Relaxed crystal structures

NaRuO2 (C2/m), relaxed in r2SCAN+rVV10:
{"group": "C2/m", "cell": {"a": 5.534, "b": 2.972, "c": 5.445, "beta": 108.25}, "sites": [["Na", "2a", 0, 0, 0], ["Ru", "2d", 0, 0.5, 0.5], ["O", "4i", 0.2382, 0, 0.7064]]}

NaRuO2 (P-1), no spin, relaxed in r2SCAN+rVV10:
{"group": "P-1", "cell": {"a": 5.683, "b": 3.185, "c": 5.432, "alpha": 105.15, "beta": 89.75, "gamma": 63.26}, "sites": [["Ru", "2i", 0.2313, -0.0185, 0.497], ["Na", "1a", 0, 0, 0], ["Na", "1d", 0.5, 0, 0], ["O", "2i", 0.8783, 0.5097, 0.7153], ["O", "2i", 0.3844, 0.4425, 0.6933]]}

KRu3O6 (P-1), relaxed in r2SCAN+rVV10:
{"group": "P-1", "cell": {"a": 4.785, "b": 9.276, "c": 6.981, "alpha": 90.59, "beta": 114.17, "gamma": 87.44}, "sites": [["K", "2i", 0.8079, 0.2489, 0.4892], ["Ru", "2i", 0.7713, 0.2437, -0.0068], ["Ru", "2i", 0.7761, 0.5771, -0.0053], ["Ru", "2i", 0.7817, 0.9128, -0.0042], ["O", "2i", 0.2051, 0.2534, 0.1911], ["O", "2i", 0.211, 0.5871, 0.1911], ["O", "2i", 0.2138, 0.9202, 0.1952], ["O", "2i", 0.3127, 0.2505, 0.8535], ["O", "2i", 0.3166, 0.5862, 0.8527], ["O", "2i", 0.3217, 0.9191, 0.8536]]}

Na2RuO3 (C2/m), relaxed in r2SCAN+rVV10:
{"group": "C2/m", "cell": {"a": 5.335, "b": 9.398, "c": 5.55, "beta": 109.01}, "sites": [["Ru", "4g", 0, 0.335, 0], ["Na", "2a", 0, 0, 0], ["Na", "2d", 0.5, 0, 0.5], ["Na", "4h", 0.5, 0.3416, 0.5], ["O", "8j", 0.738, 0.1808, 0.7932], ["O", "4i", 0.7059, 0, 0.2101]]}

Na3LiRu2O6 (C2/m), relaxed in r2SCAN+rVV10:
{"group": "C2/m", "cell": {"a": 5.179, "b": 9.162, "c": 5.53, "beta": 108.39}, "sites": [["Ru", "4g", 0, 0.3321, 0], ["Li", "2a", 0, 0, 0], ["Na", "2d", 0.5, 0, 0.5], ["Na", "4h", 0.5, 0.3411, 0.5], ["O", "8j", 0.7533, 0.1739, 0.7917], ["O", "4i", 0.7182, 0, 0.2028]]}

KCuRu2O6 (C2/m), relaxed in r2SCAN+rVV10:
{"group": "C2/m", "cell": {"a": 5.393, "b": 8.273, "c": 6.355, "beta": 92.26}, "sites": [["Cu", "2a", 0, 0, 0], ["K", "2c", 0, 0, 0.5], ["Ru", "4g", 0, 0.3532, 0], ["O", "4i", 0.3724, 0, 0.2085], ["O", "8j", 0.8343, 0.1638, 0.1448]]}

KGaRu2O6 (C2/m), relaxed in r2SCAN+rVV10:
{"group": "C2/m", "cell": {"a": 5.34, "b": 8.354, "c": 6.493, "beta": 93.44}, "sites": [["Ga", "2a", 0, 0, 0], ["K", "2c", 0, 0, 0.5], ["Ru", "4g", 0, 0.3528, 0], ["O", "4i", 0.3296, 0, 0.1829], ["O", "8j", 0.8425, 0.1684, 0.1502]]}

NaCuRu2O6 (C2/m), relaxed in r2SCAN+rVV10:
{"group": "C2/m", "cell": {"a": 5.421, "b": 8.252, "c": 6.365, "beta": 117.88}, "sites": [["Cu", "2a", 0, 0, 0], ["Na", "2c", 0, 0, 0.5], ["Ru", "4g", 0, 0.353, 0], ["O", "4i", 0.5, 0, 0.238], ["O", "8j", 0.9156, 0.1623, 0.1627]]}

KCuRu2O6 (C2/m), relaxed in r2SCAN+rVV10:
{"group": "C2/m", "cell": {"a": 5.407, "b": 8.281, "c": 6.967, "beta": 112.69}, "sites": [["Cu", "2a", 0, 0, 0], ["K", "2c", 0, 0, 0.5], ["Ru", "4g", 0, 0.3532, 0], ["O", "4i", 0.4688, 0, 0.2073], ["O", "8j", 0.8981, 0.1635, 0.1418]]}

KRu3O6 (P-1), relaxed in r2SCAN:
{"group": "P-1", "cell": {"a": 4.82, "b": 9.298, "c": 7.08, "alpha": 90.65, "beta": 114.23, "gamma": 87.04}, "sites": [["K", "2i", 0.7998, 0.2496, 0.488], ["Ru", "2i", 0.7675, 0.2431, -0.0083], ["Ru", "2i", 0.7774, 0.5768, -0.0044], ["Ru", "2i", 0.784, 0.913, -0.0027], ["O", "2i", 0.2001, 0.2543, 0.1849], ["O", "2i", 0.2097, 0.5877, 0.1877], ["O", "2i", 0.2138, 0.9209, 0.193], ["O", "2i", 0.3106, 0.2496, 0.8548], ["O", "2i", 0.3217, 0.5866, 0.8577], ["O", "2i", 0.326, 0.9186, 0.857]]}
